Relaxed structures from a DFT study of Si(OEt)4 adsorbed on amorphous Al2O3 with 7.2 OH per nm²

They can include metastable forms and reference structures, such as a clean host or a free molecule. Learned potentials proposed many of the starting structures, and made any amorphous part.

A slab (Al72C8H48O126Si), relaxed in r2SCAN+rVV10 with the first 104 atoms held:
255
Lattice="14.9465 0 0 -0.4733 14.8365 0 0 0 36" pbc="T T F"
H 10.179 3.767 5
H 2.469 11.185 5
H 1.038 0.044 5.199
H 8.275 7.462 5.199
H 3.041 3.541 5.731
H 10.277 10.959 5.731
O 0.355 0.411 5.761
O 10.582 3.503 5.829
O 7.592 7.829 5.761
O 2.872 10.921 5.829
H 12.92 3.476 6.071
H 5.21 10.895 6.071
O 3.419 3.941 6.52
O 10.655 11.36 6.52
H 5.532 0.909 6.611
H 12.769 8.327 6.611
O 12.959 4.206 6.703
H 6.51 6.627 6.696
O 5.249 11.624 6.703
H 13.746 14.045 6.696
O 0.907 3.279 6.923
O 9.609 5.759 6.856
O 8.144 10.697 6.923
O 1.899 13.177 6.856
O 2.869 1.349 7.008
O 5.553 1.782 7.013
O 10.105 8.767 7.008
O 12.79 9.2 7.013
O 9.796 0.95 7.106
Al 0.861 1.464 7.097
Al 9.611 2.621 7.104
O 7.967 3.343 7.13
Al 11.228 4.802 7.081
O 2.086 8.368 7.106
Al 8.097 8.883 7.097
Al 1.901 10.039 7.104
O 0.257 10.761 7.13
Al 3.518 12.22 7.081
O 6.423 5.827 7.281
O 13.659 13.245 7.281
Al 8.091 5.105 7.485
Al 0.382 12.523 7.485
Al 4.02 2.601 7.626
O 11.853 6.381 7.639
Al 11.257 10.019 7.626
O 4.143 13.8 7.639
O 14.057 1.818 7.656
O 6.348 9.236 7.656
Al 2.06 4.405 7.78
Al 10.14 7.227 7.85
Al 9.296 11.824 7.78
Al 2.43 14.646 7.85
Al 14.329 3.701 7.858
Al 6.62 11.12 7.858
O 3.364 5.818 8.201
O 10.601 13.236 8.201
Al 6.812 2.434 8.336
O 10.482 3.667 8.326
Al 14.049 9.853 8.336
O 2.772 11.086 8.326
Al 10.332 0.011 8.432
O 1.192 0.202 8.424
Al 2.622 7.429 8.432
O 8.428 7.62 8.424
O 5.396 3.583 8.509
O 0.506 5.039 8.528
Al 5.085 5.312 8.5
O 12.633 11.001 8.509
O 7.743 12.458 8.528
Al 12.322 12.73 8.5
O 2.82 3.28 8.972
O 10.057 10.698 8.972
Al 12.64 7.015 9.114
Al 4.93 14.433 9.114
O 6.635 0.832 9.174
Al 13.199 1.683 9.16
O 8.344 5.219 9.245
O 13.872 8.251 9.174
Al 5.489 9.102 9.16
O 0.634 12.637 9.245
O 11.574 0.961 9.329
O 3.864 8.38 9.329
O 13.266 3.426 9.36
O 5.556 10.844 9.36
O 3.74 0.205 9.503
O 10.977 7.623 9.503
O 8.234 2.634 9.619
O 0.524 10.053 9.619
Al 7.493 6.851 9.739
O 1.411 7.275 9.674
Al -0.216 14.27 9.739
O 8.648 14.694 9.674
Al 9.451 3.925 9.782
Al 1.741 11.344 9.782
O 5.783 6.028 9.955
O 13.02 13.446 9.955
O 13.334 5.786 10.122
O 5.624 13.205 10.122
Al 0.323 5.853 10.183
Al 7.559 13.271 10.183
O 14.385 0.993 10.252
O 6.675 8.411 10.252
Al 7.978 1.094 10.604
Al 0.268 8.512 10.604
Al 2.654 3.543 10.64
Al 9.893 10.973 10.646
Al 12.511 4.33 10.699
Al 4.809 11.747 10.717
O 3.004 11.904 10.943
O 10.706 4.46 10.954
Al 2.928 0.392 11.084
Al 11.041 0.913 11.082
Al 10.176 7.83 11.088
Al 3.34 8.347 11.078
O 1.121 4.363 11.198
O 8.618 6.931 11.215
O 8.361 11.804 11.202
O 0.894 14.356 11.22
O 3.994 4.336 11.493
O 11.243 11.756 11.505
O 9.545 1.707 11.564
O 2.834 2.085 11.572
O 0.143 6.919 11.621
O 1.842 9.121 11.568
O 4.657 9.468 11.65
O 10.053 9.518 11.581
O 7.385 14.335 11.616
O 6.608 1.679 11.738
O 12.354 2.031 11.674
Al 5.176 5.749 11.678
Al 12.425 13.171 11.689
O 13.88 9.119 11.779
Al 13.955 1.241 11.895
Al 6.245 8.659 11.899
O 3.72 6.92 12.049
O 10.952 14.332 12.062
O 11.378 7.2 12.185
O 3.625 14.54 12.199
O 6.629 4.759 12.32
O 13.89 12.197 12.338
O 12.693 4.526 12.512
O 6.222 7.062 12.527
O 5.022 11.962 12.524
O 13.458 14.491 12.533
Al 7.806 6.279 12.704
Al 0.105 13.724 12.733
Al 5.406 0.747 12.756
Al 6.628 3.089 12.799
Al 10.833 4.846 12.809
Al 12.66 8.214 12.783
Al 13.899 10.537 12.845
Al 3.211 12.396 12.81
Al 0.677 3.833 12.883
Al 7.895 11.288 12.883
O 14.468 2.514 12.963
Al 3.656 3.421 13.028
O 6.8 9.917 12.961
Al 10.91 10.859 13.05
Al 9.469 2.046 13.309
O 9.103 5.154 13.328
Al 0.339 6.887 13.326
Al 1.792 9.507 13.307
Al 7.555 14.283 13.318
Al 4.831 10.263 13.412
O 1.441 12.635 13.36
O 5.038 2.426 13.461
Al 12.55 2.775 13.465
O 10.788 3.164 13.542
O 12.303 9.879 13.508
O 3.083 10.654 13.511
H 8.678 4.252 13.647
H 1.049 11.724 13.656
O 8.052 2.917 13.784
O 2.053 3.106 13.789
O 0.107 5.206 13.807
O 0.381 10.362 13.81
O 9.288 10.561 13.787
O 9.48 0.327 13.856
O 3.932 5.076 13.902
Al 3.502 6.995 13.91
O 13.619 7.215 13.92
O 8.537 7.442 13.938
O 1.787 7.765 13.877
O 11.206 12.509 13.92
O 7.363 12.627 13.877
Al 10.712 14.394 13.927
O 5.918 14.663 13.894
O 1.287 0.051 13.969
Al 13.162 5.431 14.085
O 4.569 8.54 14.134
O 12.289 1.078 14.198
O 11.382 5.739 14.343
Al 5.496 12.918 14.425
O 3.702 13.191 14.423
Al 8.766 9.059 14.605
Al 1.565 1.633 14.696
Al 9.864 6.52 14.844
O 13.109 3.785 14.946
H 3.933 5.047 14.876
O 5.399 11.126 14.942
H 11.219 12.468 14.893
Al 2.137 13.922 14.895
H 12.497 1.008 15.138
H 4.804 8.474 15.068
H 13.923 3.403 15.338
O 10.292 8.307 15.287
H 6.189 10.677 15.306
O 3.028 0.841 15.41
H 5.292 3.089 15.627
O 3.611 6.702 15.683
O 10.707 14.128 15.709
H 3.88 1.077 15.815
O 0.376 2.235 15.817
O 7.608 9.571 15.805
H 10.975 8.648 15.862
H 9.877 14.342 16.14
H 9.178 2.955 16.224
H 2.943 7.098 16.241
H 6.872 2.825 16.332
O 9.159 5.847 16.265
H 7.357 11.923 16.347
O 1.461 13.239 16.326
O 6.004 13.492 16.305
O 5.551 1.216 16.372
H 10.471 1.757 16.395
H 1.386 12.289 16.408
C 5.805 2.645 16.478
H 7.363 8.915 16.461
H 0.154 1.678 16.565
H 9.559 5.067 16.645
O 8.135 0.589 16.922
C 9.753 2.369 16.944
Si 6.585 0.155 17.047
C 6.792 12.491 17.081
H 5.108 11.181 17.343
H 10.316 3.049 17.589
H 7.51 13.045 17.688
C 8.843 1.501 17.78
C 5.296 3.22 17.779
H 5.481 4.296 17.787
H 4.221 3.061 17.88
C 5.904 11.628 17.936
H 8.134 2.108 18.351
H 6.513 10.828 18.363
H 9.417 0.905 18.496
H 3.881 13.872 18.48
H 5.796 2.777 18.643
O 5.741 14.804 18.617
H 4.312 0.761 18.838
H 5.47 12.198 18.756
C 4.373 14.668 19.051
C 4.358 14.368 20.528
H 4.884 13.436 20.743
H 3.33 14.272 20.878
H 5.316 0.333 21.086

A slab (Al72C8H48O126Si), relaxed in r2SCAN+rVV10 with the first 104 atoms held:
255
Lattice="14.9465 0 0 -0.4733 14.8365 0 0 0 36" pbc="T T F"
H 10.179 3.767 5
H 2.469 11.185 5
H 1.038 0.044 5.199
H 8.275 7.462 5.199
H 3.041 3.541 5.731
H 10.277 10.959 5.731
O 0.355 0.411 5.761
O 10.582 3.503 5.829
O 7.592 7.829 5.761
O 2.872 10.921 5.829
H 12.92 3.476 6.071
H 5.21 10.895 6.071
O 3.419 3.941 6.52
O 10.655 11.36 6.52
H 5.532 0.909 6.611
H 12.769 8.327 6.611
O 12.959 4.206 6.703
H 6.51 6.627 6.696
O 5.249 11.624 6.703
H 13.746 14.045 6.696
O 0.907 3.279 6.923
O 9.609 5.759 6.856
O 8.144 10.697 6.923
O 1.899 13.177 6.856
O 2.869 1.349 7.008
O 5.553 1.782 7.013
O 10.105 8.767 7.008
O 12.79 9.2 7.013
O 9.796 0.95 7.106
Al 0.861 1.464 7.097
Al 9.611 2.621 7.104
O 7.967 3.343 7.13
Al 11.228 4.802 7.081
O 2.086 8.368 7.106
Al 8.097 8.883 7.097
Al 1.901 10.039 7.104
O 0.257 10.761 7.13
Al 3.518 12.22 7.081
O 6.423 5.827 7.281
O 13.659 13.245 7.281
Al 8.091 5.105 7.485
Al 0.382 12.523 7.485
Al 4.02 2.601 7.626
O 11.853 6.381 7.639
Al 11.257 10.019 7.626
O 4.143 13.8 7.639
O 14.057 1.818 7.656
O 6.348 9.236 7.656
Al 2.06 4.405 7.78
Al 10.14 7.227 7.85
Al 9.296 11.824 7.78
Al 2.43 14.646 7.85
Al 14.329 3.701 7.858
Al 6.62 11.12 7.858
O 3.364 5.818 8.201
O 10.601 13.236 8.201
Al 6.812 2.434 8.336
O 10.482 3.667 8.326
Al 14.049 9.853 8.336
O 2.772 11.086 8.326
Al 10.332 0.011 8.432
O 1.192 0.202 8.424
Al 2.622 7.429 8.432
O 8.428 7.62 8.424
O 5.396 3.583 8.509
O 0.506 5.039 8.528
Al 5.085 5.312 8.5
O 12.633 11.001 8.509
O 7.743 12.458 8.528
Al 12.322 12.73 8.5
O 2.82 3.28 8.972
O 10.057 10.698 8.972
Al 12.64 7.015 9.114
Al 4.93 14.433 9.114
O 6.635 0.832 9.174
Al 13.199 1.683 9.16
O 8.344 5.219 9.245
O 13.872 8.251 9.174
Al 5.489 9.102 9.16
O 0.634 12.637 9.245
O 11.574 0.961 9.329
O 3.864 8.38 9.329
O 13.266 3.426 9.36
O 5.556 10.844 9.36
O 3.74 0.205 9.503
O 10.977 7.623 9.503
O 8.234 2.634 9.619
O 0.524 10.053 9.619
Al 7.493 6.851 9.739
O 1.411 7.275 9.674
Al -0.216 14.27 9.739
O 8.648 14.694 9.674
Al 9.451 3.925 9.782
Al 1.741 11.344 9.782
O 5.783 6.028 9.955
O 13.02 13.446 9.955
O 13.334 5.786 10.122
O 5.624 13.205 10.122
Al 0.323 5.853 10.183
Al 7.559 13.271 10.183
O 14.385 0.993 10.252
O 6.675 8.411 10.252
Al 7.978 1.094 10.604
Al 0.268 8.512 10.604
Al 2.662 3.537 10.644
Al 9.89 10.978 10.643
Al 12.512 4.326 10.699
Al 4.812 11.742 10.721
O 3.012 11.904 10.938
O 10.706 4.457 10.955
Al 2.933 0.387 11.087
Al 11.046 0.918 11.082
Al 10.178 7.834 11.088
Al 3.341 8.353 11.079
O 1.127 4.359 11.202
O 8.622 6.93 11.211
O 8.359 11.804 11.202
O 0.898 14.359 11.2
O 3.998 4.329 11.505
O 11.237 11.76 11.5
O 9.544 1.702 11.565
O 2.847 2.079 11.58
O 0.144 6.919 11.621
O 1.843 9.127 11.571
O 4.657 9.478 11.649
O 10.055 9.525 11.584
O 7.383 14.341 11.612
O 6.601 1.678 11.744
O 12.356 2.048 11.659
Al 5.175 5.746 11.681
Al 12.423 13.17 11.691
O 13.886 9.123 11.78
Al 13.949 1.244 11.895
Al 6.237 8.657 11.9
O 3.723 6.924 12.049
O 10.958 14.341 12.071
O 11.386 7.212 12.179
O 3.631 14.523 12.201
O 6.627 4.753 12.325
O 13.889 12.198 12.333
O 12.693 4.527 12.512
O 6.226 7.058 12.524
O 5.025 11.971 12.534
O 13.463 14.492 12.536
Al 7.809 6.271 12.698
Al 0.116 13.723 12.707
Al 5.404 0.742 12.763
Al 6.62 3.085 12.813
Al 10.831 4.836 12.808
Al 12.668 8.218 12.782
Al 13.901 10.54 12.845
Al 3.224 12.419 12.809
Al 0.684 3.834 12.887
Al 7.894 11.281 12.883
O 14.472 2.513 12.969
Al 3.658 3.414 13.046
O 6.8 9.913 12.962
Al 10.899 10.842 13.037
Al 9.467 2.044 13.307
O 9.101 5.138 13.316
Al 0.347 6.891 13.326
Al 1.798 9.517 13.312
O 1.451 12.628 13.297
Al 7.559 14.287 13.308
Al 4.84 10.27 13.427
O 5.038 2.416 13.491
Al 12.557 2.789 13.468
O 10.792 3.151 13.544
O 12.303 9.883 13.505
O 3.091 10.663 13.523
H 8.676 4.245 13.645
H 1.065 11.727 13.603
O 8.049 2.9 13.791
O 2.05 3.092 13.804
O 0.112 5.209 13.804
O 0.381 10.367 13.816
O 9.281 10.549 13.793
O 1.325 0.058 13.903
O 9.492 0.327 13.871
O 3.924 5.078 13.904
Al 3.505 6.999 13.914
O 13.625 7.221 13.921
O 8.549 7.43 13.923
O 1.792 7.773 13.878
O 11.196 12.499 13.908
O 7.362 12.63 13.86
Al 10.736 14.394 13.944
O 5.924 14.666 13.907
Al 13.163 5.442 14.08
O 4.581 8.544 14.131
O 12.324 1.095 14.198
O 11.379 5.744 14.329
Al 5.506 12.917 14.446
O 3.693 13.207 14.455
Al 8.748 9.044 14.604
Al 1.517 1.616 14.686
Al 9.863 6.514 14.847
H 12.934 0.894 14.918
O 13.103 3.808 14.943
H 3.949 5.045 14.877
H 11.299 12.423 14.871
Al 2.093 13.896 14.921
H 4.879 8.455 15.045
O 5.409 11.139 14.956
O 10.266 8.296 15.317
H 13.899 3.406 15.351
H 6.184 10.71 15.368
O 2.899 0.804 15.531
H 6.744 1.662 15.625
O 3.619 6.7 15.68
O 10.766 14.049 15.699
O 0.238 2.145 15.753
O 7.56 9.508 15.79
H 8.067 13.645 15.763
H 10.919 8.632 15.929
H 0.796 12.2 15.895
H 4.985 3.408 15.953
H 3.659 1.064 16.077
O 1.145 13.066 16.107
O 9.159 5.81 16.253
H 3.022 7.173 16.258
H 10.593 14.771 16.302
H 6.596 4.021 16.361
O 6.079 13.477 16.367
H 7.367 8.87 16.48
H 0.225 1.778 16.638
C 6.352 1.907 16.613
H 9.507 4.976 16.565
H 3.227 11.148 16.614
C 5.816 3.314 16.654
C 7.529 13.57 16.7
O 5.28 0.983 16.923
H 7.839 11.453 16.905
H 7.153 1.779 17.349
H 7.676 14.493 17.261
Si 5.067 14.289 17.421
C 7.986 12.369 17.477
O 3.599 13.654 17.453
H 4.662 11.113 17.641
C 3.575 11.222 17.645
H 5.461 3.58 17.651
H 9.057 12.479 17.663
H 3.149 10.402 18.229
C 3.152 12.54 18.247
H 2.068 12.627 18.264
H 7.468 12.296 18.433
O 5.83 14.237 18.852
H 3.545 12.652 19.264
H 6.36 2.04 19.571
H 4.681 0.227 19.867
C 5.747 0.022 20.02
C 6.491 1.293 20.355
H 7.556 1.091 20.472
H 5.359 14.132 20.832
H 6.115 1.713 21.29

A slab (Al72C8H48O126Si), relaxed in r2SCAN+rVV10 with the first 104 atoms held:
255
Lattice="14.9465 0 0 -0.4733 14.8365 0 0 0 36" pbc="T T F"
H 10.179 3.767 5
H 2.469 11.185 5
H 1.038 0.044 5.199
H 8.275 7.462 5.199
H 3.041 3.541 5.731
H 10.277 10.959 5.731
O 0.355 0.411 5.761
O 10.582 3.503 5.829
O 7.592 7.829 5.761
O 2.872 10.921 5.829
H 12.92 3.476 6.071
H 5.21 10.895 6.071
O 3.419 3.941 6.52
O 10.655 11.36 6.52
H 5.532 0.909 6.611
H 12.769 8.327 6.611
O 12.959 4.206 6.703
H 6.51 6.627 6.696
O 5.249 11.624 6.703
H 13.746 14.045 6.696
O 0.907 3.279 6.923
O 9.609 5.759 6.856
O 8.144 10.697 6.923
O 1.899 13.177 6.856
O 2.869 1.349 7.008
O 5.553 1.782 7.013
O 10.105 8.767 7.008
O 12.79 9.2 7.013
O 9.796 0.95 7.106
Al 0.861 1.464 7.097
Al 9.611 2.621 7.104
O 7.967 3.343 7.13
Al 11.228 4.802 7.081
O 2.086 8.368 7.106
Al 8.097 8.883 7.097
Al 1.901 10.039 7.104
O 0.257 10.761 7.13
Al 3.518 12.22 7.081
O 6.423 5.827 7.281
O 13.659 13.245 7.281
Al 8.091 5.105 7.485
Al 0.382 12.523 7.485
Al 4.02 2.601 7.626
O 11.853 6.381 7.639
Al 11.257 10.019 7.626
O 4.143 13.8 7.639
O 14.057 1.818 7.656
O 6.348 9.236 7.656
Al 2.06 4.405 7.78
Al 10.14 7.227 7.85
Al 9.296 11.824 7.78
Al 2.43 14.646 7.85
Al 14.329 3.701 7.858
Al 6.62 11.12 7.858
O 3.364 5.818 8.201
O 10.601 13.236 8.201
Al 6.812 2.434 8.336
O 10.482 3.667 8.326
Al 14.049 9.853 8.336
O 2.772 11.086 8.326
Al 10.332 0.011 8.432
O 1.192 0.202 8.424
Al 2.622 7.429 8.432
O 8.428 7.62 8.424
O 5.396 3.583 8.509
O 0.506 5.039 8.528
Al 5.085 5.312 8.5
O 12.633 11.001 8.509
O 7.743 12.458 8.528
Al 12.322 12.73 8.5
O 2.82 3.28 8.972
O 10.057 10.698 8.972
Al 12.64 7.015 9.114
Al 4.93 14.433 9.114
O 6.635 0.832 9.174
Al 13.199 1.683 9.16
O 8.344 5.219 9.245
O 13.872 8.251 9.174
Al 5.489 9.102 9.16
O 0.634 12.637 9.245
O 11.574 0.961 9.329
O 3.864 8.38 9.329
O 13.266 3.426 9.36
O 5.556 10.844 9.36
O 3.74 0.205 9.503
O 10.977 7.623 9.503
O 8.234 2.634 9.619
O 0.524 10.053 9.619
Al 7.493 6.851 9.739
O 1.411 7.275 9.674
Al -0.216 14.27 9.739
O 8.648 14.694 9.674
Al 9.451 3.925 9.782
Al 1.741 11.344 9.782
O 5.783 6.028 9.955
O 13.02 13.446 9.955
O 13.334 5.786 10.122
O 5.624 13.205 10.122
Al 0.323 5.853 10.183
Al 7.559 13.271 10.183
O 14.385 0.993 10.252
O 6.675 8.411 10.252
Al 7.978 1.094 10.604
Al 0.268 8.512 10.604
Al 2.66 3.544 10.644
Al 9.891 10.973 10.647
Al 12.512 4.331 10.699
Al 4.814 11.746 10.717
O 3.005 11.898 10.943
O 10.708 4.465 10.952
Al 2.933 0.398 11.085
Al 11.048 0.914 11.077
Al 10.177 7.831 11.088
Al 3.342 8.345 11.079
O 1.126 4.367 11.201
O 8.618 6.934 11.215
O 8.36 11.805 11.208
O 0.898 14.357 11.213
O 9.556 1.72 11.539
O 4 4.335 11.501
O 11.241 11.756 11.506
O 2.828 2.087 11.575
O 0.143 6.919 11.62
O 1.841 9.121 11.568
O 10.058 9.518 11.582
O 7.381 14.337 11.623
O 12.359 2.031 11.677
Al 5.178 5.752 11.682
O 4.659 9.464 11.652
Al 12.423 13.171 11.687
O 6.613 1.68 11.751
O 13.88 9.118 11.779
Al 13.962 1.244 11.896
Al 6.251 8.661 11.899
O 3.717 6.919 12.052
O 10.96 14.333 12.053
O 11.377 7.196 12.186
O 3.635 14.558 12.196
O 6.633 4.765 12.322
O 13.888 12.197 12.333
O 12.698 4.529 12.511
O 6.224 7.066 12.527
O 5.022 11.953 12.523
O 13.459 14.493 12.533
Al 7.808 6.285 12.707
Al 0.105 13.726 12.719
Al 5.407 0.757 12.774
Al 6.629 3.097 12.806
Al 10.84 4.862 12.806
Al 12.66 8.211 12.785
Al 13.894 10.537 12.84
Al 3.203 12.367 12.799
Al 0.687 3.832 12.885
Al 7.893 11.295 12.896
O 14.474 2.516 12.963
Al 3.673 3.433 13.045
O 6.803 9.918 12.962
Al 10.906 10.856 13.05
Al 9.477 2.059 13.276
O 9.11 5.166 13.33
Al 0.341 6.883 13.324
Al 1.789 9.501 13.307
O 1.43 12.626 13.345
Al 7.545 14.294 13.332
Al 4.84 10.25 13.418
O 5.051 2.437 13.488
Al 12.553 2.777 13.462
O 10.792 3.174 13.539
O 12.302 9.879 13.508
O 3.085 10.639 13.516
H 8.685 4.255 13.641
H 1.031 11.711 13.639
O 9.489 0.337 13.813
O 8.069 2.932 13.765
O 2.068 3.111 13.798
O 0.112 5.203 13.809
O 0.38 10.369 13.806
O 9.287 10.56 13.791
O 1.301 0.061 13.944
O 3.954 5.091 13.906
Al 3.502 6.994 13.918
O 13.623 7.214 13.92
O 8.536 7.449 13.943
O 1.784 7.765 13.879
O 11.202 12.514 13.918
O 7.353 12.636 13.889
Al 10.712 14.401 13.914
O 5.906 14.665 13.926
Al 13.166 5.43 14.088
O 4.575 8.532 14.139
O 12.282 1.082 14.204
O 11.389 5.744 14.345
Al 5.487 12.906 14.415
O 3.685 13.173 14.387
Al 8.759 9.065 14.623
Al 1.587 1.631 14.696
Al 9.861 6.516 14.845
O 13.114 3.783 14.946
H 3.99 5.045 14.878
O 5.407 11.117 14.939
H 11.222 12.479 14.891
Al 2.123 13.907 14.854
H 4.813 8.47 15.073
H 12.386 1.052 15.165
H 13.93 3.404 15.335
O 10.278 8.3 15.313
H 6.214 10.714 15.322
O 3.051 0.808 15.401
O 3.596 6.71 15.692
O 10.676 14.166 15.704
O 0.41 2.23 15.826
O 7.609 9.591 15.822
H 3.866 1.037 15.873
H 9.554 1.613 15.894
H 10.939 8.627 15.921
H 5.748 3.608 16.077
H 9.791 14.194 16.075
H 2.924 7.111 16.242
H 8.008 2.375 16.263
O 9.178 5.815 16.265
H 1.1 12.311 16.258
O 1.435 13.207 16.275
O 8.104 0.307 16.442
H 4.03 3.269 16.376
O 5.648 13.385 16.387
H 0.15 1.649 16.543
H 7.375 8.949 16.495
H 3.899 12.291 16.464
C 8.715 1.608 16.59
H 9.528 4.973 16.552
O 5.516 1.076 16.883
C 4.999 3.436 16.853
Si 6.2 14.784 17.11
C 4.59 12.694 17.194
H 4.918 4.337 17.462
H 5.785 10.935 17.505
C 5.383 2.254 17.71
H 4.065 13.462 17.764
C 9.235 1.869 17.987
H 9.719 2.848 18.008
C 5.155 11.616 18.075
H 6.323 2.449 18.233
H 7.869 12.358 18.204
H 8.982 13.728 18.174
H 9.979 1.123 18.271
H 4.621 2.046 18.466
H 4.317 11.042 18.478
H 8.438 1.873 18.733
O 6.312 14.572 18.709
C 8.339 13.13 18.817
H 5.721 12.013 18.914
C 7.314 13.978 19.541
H 8.972 12.633 19.555
H 7.81 14.787 20.086
H 6.777 13.376 20.279
